Relaxed structures from a DFT study of Ti on Mo's site at the 1/2⟨111⟩ screw dislocation in Mo (Im-3m)

They can include metastable forms and reference structures, such as a clean host or a free molecule. Learned potentials proposed many of the starting structures, and made any amorphous part.

The defect in the dipole's cell (Mo692Ti), relaxed in PBEsol with the first 510 atoms held:
693
Lattice="26.8772 -24.396 1.3538 26.8772 24.396 -1.3538 0 0 8.1315" pbc="T T T"
Mo 27.551 21.079 -1.038
Mo 37.763 12.198 -0.619
Mo 14.741 12.197 -0.55
Mo 18.612 9.994 -0.378
Mo 33.944 9.976 -0.445
Mo 18.611 14.401 -0.379
Mo 33.944 14.419 -0.445
Mo 18.619 5.584 -0.28
Mo 22.465 7.778 -0.258
Mo 30.125 7.75 -0.296
Mo 26.304 9.98 -0.275
Mo 22.466 12.197 -0.3
Mo 30.128 12.197 -0.337
Mo 26.304 14.414 -0.275
Mo 22.464 16.616 -0.258
Mo 30.125 16.645 -0.294
Mo 30.104 3.303 -0.164
Mo 26.291 5.543 -0.197
Mo 26.291 18.851 -0.195
Mo 30.104 21.093 -0.162
Mo 18.591 1.157 -0.052
Mo 9.552 3.385 -0.087
Mo 22.445 3.35 -0.132
Mo 44.13 5.527 -0.096
Mo 26.25 1.105 -0.048
Mo 26.25 23.29 -0.046
Mo 40.315 3.336 0.076
Mo 9.573 7.785 0.066
Mo 33.864 -3.379 0.217
Mo 18.54 -3.298 0.217
Mo 37.721 -1.165 0.218
Mo 14.756 -1.093 0.219
Mo 40.31 7.77 0.152
Mo 46.767 -3.369 0.291
Mo 13.46 5.582 0.335
Mo 13.452 9.99 0.295
Mo 36.489 9.981 0.348
Mo 36.489 14.414 0.348
Mo 42.921 -1.168 0.367
Mo 4.481 -1.073 0.375
Mo 50.574 -1.123 0.409
Mo 36.49 5.544 0.408
Mo 14.707 -5.544 0.492
Mo 46.715 1.072 0.525
Mo 8.275 1.167 0.533
Mo 17.328 7.789 0.514
Mo 32.672 7.75 0.537
Mo 17.321 12.197 0.467
Mo 32.672 12.197 0.495
Mo 32.671 16.646 0.538
Mo 37.745 -9.991 0.606
Mo 37.737 -5.582 0.565
Mo 21.183 9.991 0.593
Mo 28.854 9.975 0.601
Mo 25.027 12.197 0.622
Mo 21.183 14.403 0.593
Mo 28.854 14.42 0.602
Mo 10.887 -7.77 0.749
Mo 36.44 1.092 0.681
Mo 13.476 1.164 0.683
Mo 32.656 3.297 0.683
Mo 17.332 3.379 0.684
Mo 28.844 5.531 0.683
Mo 21.181 5.573 0.682
Mo 25.023 7.767 0.661
Mo 25.022 16.627 0.661
Mo 21.18 18.821 0.681
Mo 28.843 18.864 0.685
Mo 41.624 -7.786 0.834
Mo 10.882 -3.336 0.824
Mo 28.804 1.088 0.845
Mo 24.998 3.333 0.777
Mo 42.866 3.307 0.773
Mo 8.274 5.585 0.841
Mo 24.997 21.062 0.779
Mo 24.946 -1.106 0.948
Mo 21.143 1.14 0.86
Mo 42.856 7.758 0.922
Mo 7.066 -5.528 0.996
Mo 41.644 -3.385 0.987
Mo 32.605 -1.158 0.952
Mo 17.288 -1.068 1.019
Mo 45.495 -5.585 1.072
Mo 39.037 1.108 1.125
Mo 12.16 3.405 1.129
Mo 39.036 5.555 1.128
Mo 12.16 7.783 1.13
Mo 39.037 9.986 1.128
Mo 49.321 -3.351 1.222
Mo 7.031 -1.067 1.238
Mo 17.254 -5.528 1.26
Mo 36.428 -3.385 1.264
Mo 45.468 -1.158 1.301
Mo 35.217 7.758 1.334
Mo 16.033 9.992 1.327
Mo 35.216 12.198 1.302
Mo 16.033 14.403 1.326
Mo 35.217 16.638 1.335
Mo 36.449 -7.785 1.418
Mo 13.438 -3.337 1.432
Mo 3.176 1.141 1.397
Mo 49.269 1.088 1.41
Mo 16.046 5.584 1.418
Mo 31.4 9.973 1.448
Mo 31.4 14.422 1.449
Mo 13.434 -12.198 1.52
Mo 13.433 -7.771 1.506
Mo 35.207 3.307 1.482
Mo 31.394 5.524 1.536
Mo 19.9 7.787 1.502
Mo 23.747 9.985 1.53
Mo 19.897 12.197 1.456
Mo 27.58 12.197 1.513
Mo 23.747 14.409 1.53
Mo 19.899 16.607 1.502
Mo 31.394 18.871 1.538
Mo 40.328 -9.991 1.648
Mo 41.633 1.091 1.572
Mo 10.846 1.166 1.581
Mo 45.417 3.297 1.571
Mo 6.988 3.379 1.576
Mo 19.891 3.368 1.649
Mo 23.737 5.558 1.61
Mo 27.576 7.757 1.552
Mo 27.576 16.637 1.553
Mo 23.736 18.836 1.611
Mo 40.336 -5.583 1.687
Mo 31.358 1.073 1.729
Mo 16.045 1.166 1.726
Mo 27.551 3.316 1.671
Mo 27.551 21.079 1.672
Mo 27.5 -23.273 1.845
Mo 9.613 -5.544 1.763
Mo 27.5 -1.123 1.845
Mo 23.697 1.122 1.766
Mo 41.583 5.543 1.848
Mo 44.204 -7.79 1.866
Mo 35.151 -1.167 1.885
Mo 19.838 -1.074 1.882
Mo 10.861 5.582 1.923
Mo 41.585 9.981 1.909
Mo 44.208 -3.379 2.035
Mo 5.78 -3.297 2.04
Mo 40.35 -1.167 2.029
Mo 9.564 -1.092 2.039
Mo 15.989 -3.308 2.129
Mo 37.763 7.77 2.105
Mo 37.763 12.198 2.091
Mo 35.15 -5.585 2.193
Mo 1.927 -1.089 2.201
Mo 48.02 -1.142 2.214
Mo 37.759 3.336 2.178
Mo 14.747 7.785 2.193
Mo 14.741 12.197 2.161
Mo 15.98 -7.759 2.277
Mo 51.823 1.105 2.303
Mo 5.729 1.157 2.31
Mo 14.768 3.384 2.347
Mo 18.612 9.994 2.332
Mo 33.944 9.976 2.265
Mo 18.611 14.401 2.332
Mo 33.944 14.419 2.266
Mo 44.165 1.067 2.373
Mo 33.943 5.527 2.351
Mo 18.619 5.584 2.431
Mo 30.125 7.75 2.415
Mo 26.304 9.98 2.436
Mo 22.466 12.197 2.411
Mo 30.128 12.197 2.373
Mo 26.304 14.414 2.436
Mo 30.125 16.645 2.417
Mo 39.037 -12.198 2.483
Mo 12.16 -9.986 2.483
Mo 39.036 -7.784 2.481
Mo 12.16 -5.555 2.483
Mo 39.037 -3.406 2.482
Mo 12.159 -1.109 2.486
Mo 30.104 3.303 2.546
Mo 26.291 5.543 2.514
Mo 22.465 7.778 2.452
Mo 22.464 16.616 2.452
Mo 26.291 18.851 2.515
Mo 30.104 21.093 2.549
Mo 33.908 1.067 2.592
Mo 9.552 3.385 2.624
Mo 22.445 3.35 2.579
Mo 44.13 5.527 2.615
Mo 26.25 1.105 2.663
Mo 18.591 1.157 2.659
Mo 26.25 23.29 2.665
Mo 42.922 -5.586 2.769
Mo 8.331 -3.307 2.838
Mo 22.392 -1.089 2.766
Mo 30.053 -1.141 2.751
Mo 40.315 3.336 2.786
Mo 9.573 7.785 2.777
Mo 33.864 -3.379 2.928
Mo 18.54 -3.298 2.928
Mo 37.721 -1.165 2.929
Mo 14.756 -1.093 2.93
Mo 40.31 7.77 2.862
Mo 46.767 -3.369 3.001
Mo 13.46 5.582 3.046
Mo 13.452 9.99 3.005
Mo 42.921 -1.168 3.078
Mo 4.481 -1.073 3.086
Mo 50.574 -1.123 3.12
Mo 36.49 5.544 3.118
Mo 36.489 9.981 3.058
Mo 36.489 14.414 3.059
Mo 14.707 -5.544 3.203
Mo 46.715 1.072 3.236
Mo 8.275 1.167 3.243
Mo 17.328 7.789 3.224
Mo 32.672 7.75 3.247
Mo 17.321 12.197 3.178
Mo 32.672 12.197 3.205
Mo 32.671 16.646 3.249
Mo 37.745 -14.406 3.317
Mo 14.708 -9.982 3.263
Mo 37.745 -9.991 3.316
Mo 37.737 -5.582 3.276
Mo 21.183 9.991 3.303
Mo 28.854 9.975 3.312
Mo 25.027 12.197 3.332
Mo 21.183 14.403 3.303
Mo 28.854 14.42 3.313
Mo 36.441 1.092 3.392
Mo 13.476 1.164 3.394
Mo 32.656 3.297 3.394
Mo 17.332 3.379 3.394
Mo 28.844 5.531 3.393
Mo 21.181 5.573 3.393
Mo 25.023 7.767 3.371
Mo 25.022 16.627 3.372
Mo 21.18 18.821 3.392
Mo 28.844 18.864 3.396
Mo 10.887 -7.77 3.459
Mo 41.624 -7.786 3.545
Mo 10.882 -3.336 3.535
Mo 24.998 3.333 3.488
Mo 42.866 3.307 3.483
Mo 24.997 21.062 3.489
Mo 21.143 1.14 3.571
Mo 28.804 1.088 3.556
Mo 8.274 5.585 3.552
Mo 42.856 7.758 3.633
Mo 7.066 -5.528 3.707
Mo 41.644 -3.385 3.697
Mo 32.605 -1.158 3.663
Mo 17.288 -1.068 3.73
Mo 24.946 -1.106 3.658
Mo 45.495 -5.585 3.782
Mo 39.037 1.108 3.835
Mo 12.16 3.405 3.839
Mo 39.036 5.555 3.839
Mo 12.16 7.783 3.84
Mo 39.037 9.986 3.839
Mo 49.321 -3.351 3.932
Mo 7.031 -1.067 3.949
Mo 17.254 -5.528 3.97
Mo 36.429 -3.385 3.975
Mo 45.468 -1.158 4.011
Mo 35.217 7.758 4.045
Mo 16.033 9.992 4.037
Mo 35.216 12.198 4.013
Mo 16.033 14.403 4.036
Mo 35.217 16.638 4.045
Mo 36.449 -7.785 4.129
Mo 13.438 -3.337 4.143
Mo 3.176 1.141 4.108
Mo 49.269 1.088 4.12
Mo 16.046 5.584 4.129
Mo 13.434 -12.198 4.23
Mo 13.433 -7.771 4.217
Mo 35.207 3.307 4.193
Mo 31.394 5.524 4.246
Mo 19.9 7.787 4.213
Mo 23.747 9.985 4.24
Mo 31.4 9.973 4.158
Mo 19.897 12.197 4.166
Mo 27.58 12.197 4.223
Mo 23.747 14.409 4.24
Mo 31.4 14.422 4.159
Mo 19.899 16.607 4.212
Mo 31.394 18.871 4.248
Mo 41.633 1.091 4.283
Mo 10.846 1.166 4.292
Mo 45.417 3.297 4.281
Mo 6.988 3.379 4.286
Mo 23.737 5.558 4.321
Mo 27.576 7.757 4.262
Mo 27.576 16.637 4.264
Mo 23.736 18.836 4.321
Mo 40.328 -9.991 4.359
Mo 40.336 -5.583 4.398
Mo 31.358 1.073 4.439
Mo 16.045 1.166 4.437
Mo 27.551 3.316 4.381
Mo 19.891 3.368 4.359
Mo 27.551 21.079 4.383
Mo 9.613 -5.544 4.473
Mo 23.697 1.122 4.476
Mo 27.5 -23.273 4.556
Mo 44.204 -7.79 4.576
Mo 35.151 -1.167 4.596
Mo 19.838 -1.074 4.593
Mo 27.5 -1.123 4.556
Mo 41.583 5.543 4.558
Mo 10.861 5.582 4.634
Mo 41.585 9.981 4.619
Mo 44.209 -3.379 4.746
Mo 40.351 -1.167 4.739
Mo 9.564 -1.092 4.749
Mo 5.78 -3.298 4.751
Mo 15.989 -3.308 4.839
Mo 37.763 7.77 4.815
Mo 37.763 12.198 4.802
Mo 35.15 -5.585 4.903
Mo 1.927 -1.089 4.911
Mo 48.02 -1.142 4.924
Mo 37.759 3.336 4.889
Mo 14.747 7.785 4.903
Mo 14.741 12.197 4.871
Mo 15.98 -7.759 4.987
Mo 51.823 1.105 5.013
Mo 5.729 1.157 5.021
Mo 18.612 9.994 5.043
Mo 33.944 9.976 4.976
Mo 18.611 14.401 5.042
Mo 33.944 14.419 4.976
Mo 44.165 1.067 5.083
Mo 14.768 3.384 5.058
Mo 33.943 5.527 5.062
Mo 18.619 5.584 5.141
Mo 30.125 7.75 5.125
Mo 26.304 9.98 5.146
Mo 22.466 12.197 5.121
Mo 30.128 12.197 5.084
Mo 26.304 14.414 5.146
Mo 30.125 16.645 5.127
Mo 39.037 -12.198 5.193
Mo 12.16 -9.986 5.193
Mo 39.036 -7.784 5.192
Mo 12.16 -5.555 5.193
Mo 39.037 -3.406 5.193
Mo 12.159 -1.109 5.196
Mo 26.291 5.543 5.224
Mo 22.465 7.778 5.163
Mo 22.464 16.616 5.163
Mo 26.291 18.851 5.226
Mo 33.908 1.067 5.302
Mo 30.104 3.303 5.257
Mo 9.552 3.385 5.334
Mo 22.445 3.35 5.289
Mo 44.13 5.527 5.325
Mo 30.104 21.093 5.259
Mo 26.25 1.105 5.373
Mo 18.591 1.157 5.369
Mo 26.25 23.29 5.375
Mo 42.922 -5.586 5.48
Mo 8.331 -3.307 5.549
Mo 22.392 -1.089 5.476
Mo 30.053 -1.141 5.462
Mo 40.315 3.336 5.497
Mo 9.573 7.785 5.487
Mo 33.864 -3.379 5.638
Mo 18.54 -3.298 5.638
Mo 37.721 -1.164 5.639
Mo 14.756 -1.093 5.64
Mo 40.31 7.77 5.573
Mo 46.767 -3.369 5.712
Mo 13.452 9.99 5.716
Mo 42.921 -1.168 5.788
Mo 4.481 -1.073 5.796
Mo 50.574 -1.123 5.83
Mo 36.49 5.544 5.829
Mo 13.46 5.582 5.756
Mo 36.489 9.981 5.769
Mo 36.489 14.414 5.769
Mo 14.707 -5.544 5.913
Mo 46.715 1.072 5.946
Mo 17.328 7.789 5.935
Mo 17.321 12.197 5.888
Mo 32.672 12.197 5.916
Mo 37.745 -14.406 6.027
Mo 14.708 -9.982 5.973
Mo 37.745 -9.991 6.027
Mo 37.737 -5.582 5.986
Mo 8.275 1.167 5.954
Mo 32.672 7.75 5.958
Mo 21.183 9.991 6.014
Mo 28.854 9.975 6.022
Mo 25.027 12.197 6.043
Mo 21.183 14.403 6.014
Mo 28.854 14.42 6.024
Mo 32.671 16.646 5.96
Mo 36.44 1.092 6.102
Mo 13.476 1.164 6.105
Mo 32.656 3.297 6.104
Mo 17.332 3.379 6.105
Mo 28.844 5.531 6.104
Mo 21.181 5.573 6.103
Mo 25.023 7.767 6.082
Mo 25.022 16.627 6.083
Mo 21.18 18.821 6.103
Mo 28.844 18.864 6.107
Mo 10.887 -7.77 6.17
Mo 10.882 -3.336 6.245
Mo 24.998 3.333 6.198
Mo 42.866 3.307 6.194
Mo 24.997 21.062 6.2
Mo 41.624 -7.786 6.255
Mo 21.143 1.14 6.281
Mo 28.804 1.088 6.266
Mo 8.274 5.585 6.262
Mo 42.856 7.758 6.343
Mo 7.066 -5.528 6.417
Mo 41.644 -3.385 6.408
Mo 32.605 -1.158 6.374
Mo 17.288 -1.068 6.44
Mo 24.946 -1.106 6.369
Mo 45.495 -5.585 6.493
Mo 39.037 1.108 6.546
Mo 39.036 5.555 6.55
Mo 39.037 9.986 6.549
Mo 49.321 -3.351 6.643
Mo 12.16 3.405 6.55
Mo 12.16 7.783 6.551
Mo 17.254 -5.528 6.681
Mo 36.428 -3.385 6.685
Mo 45.468 -1.158 6.722
Mo 7.031 -1.067 6.659
Mo 16.033 9.992 6.748
Mo 35.216 12.198 6.724
Mo 16.033 14.403 6.747
Mo 36.449 -7.785 6.839
Mo 3.176 1.141 6.819
Mo 49.269 1.088 6.83
Mo 16.046 5.584 6.839
Mo 35.217 7.758 6.756
Mo 35.217 16.638 6.756
Mo 13.434 -12.198 6.941
Mo 13.433 -7.771 6.927
Mo 13.438 -3.337 6.854
Mo 35.207 3.307 6.903
Mo 19.9 7.787 6.924
Mo 31.4 9.973 6.869
Mo 19.897 12.197 6.877
Mo 27.58 12.197 6.934
Mo 31.4 14.422 6.87
Mo 19.899 16.607 6.923
Mo 41.633 1.091 6.994
Mo 10.846 1.166 7.003
Mo 45.417 3.297 6.992
Mo 6.988 3.379 6.997
Mo 31.394 5.524 6.957
Mo 23.737 5.558 7.032
Mo 27.576 7.757 6.973
Mo 23.747 9.985 6.951
Mo 23.747 14.409 6.951
Mo 27.576 16.637 6.974
Mo 23.736 18.836 7.032
Mo 31.394 18.871 6.959
Mo 40.328 -9.991 7.069
Mo 40.336 -5.583 7.108
Mo 31.358 1.073 7.149
Mo 16.045 1.166 7.148
Mo 27.551 3.316 7.092
Mo 19.891 3.368 7.07
Mo 9.613 -5.544 7.184
Mo 23.697 1.122 7.187
Mo 27.5 -23.273 7.266
Mo 44.204 -7.79 7.287
Mo 35.152 -1.167 7.306
Mo 19.838 -1.074 7.304
Mo 27.5 -1.123 7.266
Mo 41.583 5.543 7.269
Mo 10.861 5.582 7.345
Mo 41.585 9.981 7.329
Mo 40.351 -1.167 7.449
Mo 44.209 -3.379 7.457
Mo 5.78 -3.297 7.462
Mo 15.989 -3.308 7.55
Mo 9.564 -1.092 7.46
Mo 37.763 7.77 7.526
Mo 35.15 -5.585 7.614
Mo 1.927 -1.089 7.622
Mo 48.02 -1.142 7.634
Mo 37.759 3.336 7.599
Mo 14.747 7.785 7.614
Mo 15.98 -7.759 7.698
Mo 51.823 1.105 7.724
Mo 5.729 1.157 7.732
Mo 44.165 1.067 7.793
Mo 14.768 3.384 7.769
Mo 33.943 5.527 7.772
Mo 39.037 -12.198 7.903
Mo 12.16 -9.986 7.904
Mo 39.036 -7.784 7.902
Mo 12.16 -5.555 7.904
Mo 39.037 -3.406 7.904
Mo 12.159 -1.109 7.907
Mo 33.908 1.067 8.012
Mo 42.922 -5.586 8.191
Mo 22.392 -1.089 8.187
Mo 30.053 -1.141 8.172
Mo 8.33 -3.307 8.26
Mo 37.745 -14.406 8.737
Mo 14.708 -9.982 8.684
Mo 4.43 3.368 0.609
Mo 46.68 5.524 0.719
Mo 28.752 -3.351 1.032
Mo 24.905 -18.852 1.095
Mo 24.905 -5.544 1.097
Mo 21.092 -3.305 1.065
Mo 32.579 -18.812 1.182
Mo 21.071 -16.646 1.194
Mo 28.729 -16.611 1.162
Mo 24.897 -14.408 1.178
Mo 21.076 -12.198 1.24
Mo 28.721 -12.198 1.203
Mo 24.898 -9.988 1.178
Mo 21.072 -7.751 1.196
Mo 28.728 -7.785 1.162
Mo 32.578 -5.584 1.18
Mo 17.253 -14.42 1.345
Mo 32.585 -14.402 1.278
Mo 17.253 -9.977 1.346
Mo 32.585 -9.994 1.278
Mo 36.455 -12.198 1.45
Mo 23.645 -21.079 1.938
Mo 23.645 -3.317 1.94
Mo 27.46 -18.835 2
Mo 27.46 -5.561 2.001
Mo 31.306 -3.368 1.962
Mo 23.621 -16.639 2.055
Mo 31.296 -16.607 2.109
Mo 27.452 -14.415 2.076
Mo 23.61 -12.198 2.094
Mo 27.452 -9.981 2.076
Mo 23.621 -7.757 2.056
Mo 31.295 -7.789 2.109
Mo 19.803 -5.525 2.075
Mo 19.798 -14.422 2.162
Mo 31.301 -12.198 2.152
Mo 19.799 -9.975 2.163
Mo 35.164 -14.403 2.285
Mo 15.98 -12.198 2.309
Mo 35.163 -9.993 2.284
Mo 47.969 3.302 2.419
Mo 26.199 -21.062 2.832
Mo 26.198 -3.334 2.833
Mo 22.354 -18.863 2.926
Mo 30.015 -18.82 2.929
Mo 26.174 -16.628 2.949
Mo 30.015 -5.576 2.928
Mo 22.354 -5.534 2.929
Mo 22.342 -14.421 3.008
Mo 30.013 -14.404 3.017
Ti 26.169 -12.198 2.989
Mo 22.343 -9.976 3.009
Mo 30.013 -9.992 3.018
Mo 26.174 -7.768 2.95
Mo 18.525 -16.646 3.072
Mo 33.869 -16.606 3.098
Mo 18.527 -12.198 3.115
Mo 33.873 -12.198 3.143
Mo 18.525 -7.751 3.074
Mo 33.868 -7.79 3.097
Mo 4.429 3.369 3.32
Mo 46.68 5.524 3.429
Mo 28.753 -21.045 3.743
Mo 28.752 -3.351 3.742
Mo 24.905 -18.85 3.806
Mo 24.905 -5.546 3.808
Mo 21.092 -3.304 3.775
Mo 32.578 -18.812 3.892
Mo 21.073 -16.645 3.904
Mo 28.733 -16.617 3.872
Mo 24.89 -14.421 3.889
Mo 28.737 -12.198 3.916
Mo 24.889 -9.975 3.89
Mo 21.073 -7.752 3.906
Mo 28.732 -7.779 3.872
Mo 32.578 -5.584 3.89
Mo 32.584 -14.401 3.989
Mo 21.069 -12.198 3.951
Mo 32.583 -9.995 3.988
Mo 17.253 -14.42 4.055
Mo 17.253 -9.978 4.056
Mo 36.456 -12.198 4.161
Mo 23.645 -21.08 4.649
Mo 27.46 -18.837 4.711
Mo 27.46 -5.559 4.711
Mo 31.305 -3.369 4.672
Mo 23.645 -3.317 4.65
Mo 23.624 -16.632 4.765
Mo 31.297 -16.608 4.82
Mo 27.445 -14.402 4.788
Mo 23.625 -12.198 4.805
Mo 27.445 -9.994 4.788
Mo 23.624 -7.764 4.767
Mo 31.296 -7.788 4.819
Mo 19.803 -5.525 4.785
Mo 19.796 -14.422 4.873
Mo 31.292 -12.198 4.861
Mo 19.797 -9.974 4.874
Mo 35.164 -14.403 4.995
Mo 15.982 -12.198 5.019
Mo 35.163 -9.993 4.994
Mo 47.97 3.303 5.129
Mo 26.199 -21.062 5.543
Mo 26.198 -3.334 5.544
Mo 22.352 -18.867 5.636
Mo 30.017 -18.822 5.64
Mo 30.016 -5.574 5.639
Mo 22.352 -5.53 5.639
Mo 26.177 -16.629 5.661
Mo 22.341 -14.419 5.721
Mo 30.013 -14.407 5.73
Mo 26.169 -12.198 5.715
Mo 22.341 -9.977 5.722
Mo 30.013 -9.989 5.73
Mo 26.176 -7.767 5.662
Mo 18.526 -16.647 5.783
Mo 33.869 -16.606 5.809
Mo 18.525 -12.198 5.826
Mo 18.526 -7.751 5.785
Mo 33.868 -7.791 5.808
Mo 33.877 -12.198 5.854
Mo 4.43 3.368 6.03
Mo 46.679 5.524 6.14
Mo 28.753 -21.047 6.453
Mo 24.905 -18.851 6.515
Mo 24.905 -5.546 6.516
Mo 21.092 -3.304 6.486
Mo 28.752 -3.349 6.453
Mo 32.579 -18.812 6.602
Mo 21.073 -16.646 6.613
Mo 28.732 -16.617 6.581
Mo 24.891 -14.418 6.597
Mo 28.734 -12.198 6.622
Mo 24.891 -9.978 6.597
Mo 21.073 -7.751 6.615
Mo 28.732 -7.779 6.581
Mo 32.579 -5.584 6.6
Mo 32.584 -14.401 6.697
Mo 21.069 -12.198 6.66
Mo 32.584 -9.996 6.697
Mo 17.252 -14.42 6.765
Mo 17.252 -9.977 6.766
Mo 36.456 -12.198 6.871
Mo 23.645 -21.081 7.36
Mo 27.461 -18.835 7.423
Mo 27.461 -5.561 7.424
Mo 31.306 -3.369 7.383
Mo 23.645 -3.316 7.362
Mo 23.621 -16.638 7.477
Mo 31.295 -16.608 7.532
Mo 27.451 -14.413 7.501
Mo 23.612 -12.198 7.518
Mo 27.451 -9.983 7.501
Mo 23.621 -7.758 7.478
Mo 31.295 -7.788 7.531
Mo 19.802 -5.525 7.497
Mo 19.797 -14.422 7.584
Mo 31.299 -12.198 7.574
Mo 19.798 -9.975 7.585
Mo 35.165 -14.404 7.706
Mo 15.981 -12.198 7.73
Mo 35.165 -9.993 7.706
Mo 47.97 3.303 7.84
Mo 26.199 -21.062 8.253
Mo 22.353 -18.865 8.346
Mo 30.017 -18.823 8.35
Mo 30.017 -5.572 8.349
Mo 22.353 -5.531 8.349
Mo 26.198 -3.334 8.254
Mo 26.172 -16.629 8.368
Mo 22.343 -14.423 8.428
Mo 30.016 -14.403 8.437
Mo 26.169 -12.198 8.394
Mo 22.343 -9.973 8.429
Mo 30.015 -9.993 8.437
Mo 26.172 -7.767 8.369
Mo 18.525 -16.646 8.493
Mo 33.869 -16.606 8.519
Mo 18.523 -12.198 8.537
Mo 18.525 -7.751 8.495
Mo 33.868 -7.79 8.517
Mo 33.876 -12.198 8.564
Mo 28.753 -21.045 9.164
